Relaxed surfaces of Sc13Nd2N30Hf15 (C2/m)

Miller indices refer to the conventional cell with roughly a = 5.6 Å, b = 9.7 Å, c = 26.4 Å, beta = 94.0°. A slab's termination, or an adsorbate's site, needn't be the most stable one. Unless it was free, the lattice is the bulk crystal's, which may come from another functional.

A (001) slab (15 Hf, 30 N, 2 Nd and 13 Sc atoms), relaxed in r2SCAN with the first 36 atoms held:
60
Lattice="5.5618 0 0 2.7817 4.8162 0 0 0 40.3405" pbc="T T F"
Sc 3.707 0 13.203
Sc 0.927 1.606 13.203
Sc 3.708 3.211 13.203
N 4.636 1.604 14.519
N 1.855 3.209 14.519
N 4.637 4.814 14.519
Hf 2.782 1.602 15.791
Hf 5.565 3.208 15.791
Hf 2.783 4.814 15.792
N 0.928 1.604 17.064
N 3.709 3.21 17.063
N 6.49 4.815 17.064
Sc 4.636 1.604 18.386
Sc 1.855 3.209 18.386
Sc 4.637 4.815 18.386
N 2.782 1.602 19.713
N 5.564 3.208 19.713
N 2.783 4.814 19.713
Hf 0.928 1.604 20.983
Hf 3.709 3.209 20.983
Hf 6.491 4.814 20.983
N 4.636 1.604 22.252
N 1.855 3.21 22.252
N 4.637 4.816 22.252
Sc 2.782 1.603 23.579
Sc 5.564 3.209 23.579
Sc 2.783 4.814 23.579
N 0.929 1.603 24.902
N 3.71 3.208 24.902
N 6.491 4.814 24.902
Hf 1.855 0 26.174
Hf 4.636 1.604 26.174
Hf 1.854 3.21 26.174
N 2.782 1.604 27.447
N 5.563 3.209 27.447
N 2.783 4.814 27.447
Nd 2.782 1.604 7.629
Nd 5.563 3.21 7.629
Sc 2.782 4.815 8.163
N 0.908 1.57 9.383
N 3.689 3.244 9.383
N 6.53 4.815 9.383
Hf 4.623 1.626 10.57
Hf 1.843 3.189 10.57
Hf 4.66 4.816 10.57
N 0 0 11.881
N 2.781 1.605 11.871
N 5.563 3.21 11.871
Sc 0.928 1.604 28.964
Sc 3.709 3.21 28.964
Sc 6.491 4.815 28.964
N 4.636 1.604 30.003
N 1.855 3.209 30.003
N 4.636 4.815 30.003
Hf 2.782 1.605 31.667
Hf 5.563 3.21 31.667
Hf 2.782 4.815 31.668
N 0.928 1.605 32.426
N 3.709 3.21 32.426
N 6.489 4.815 32.426
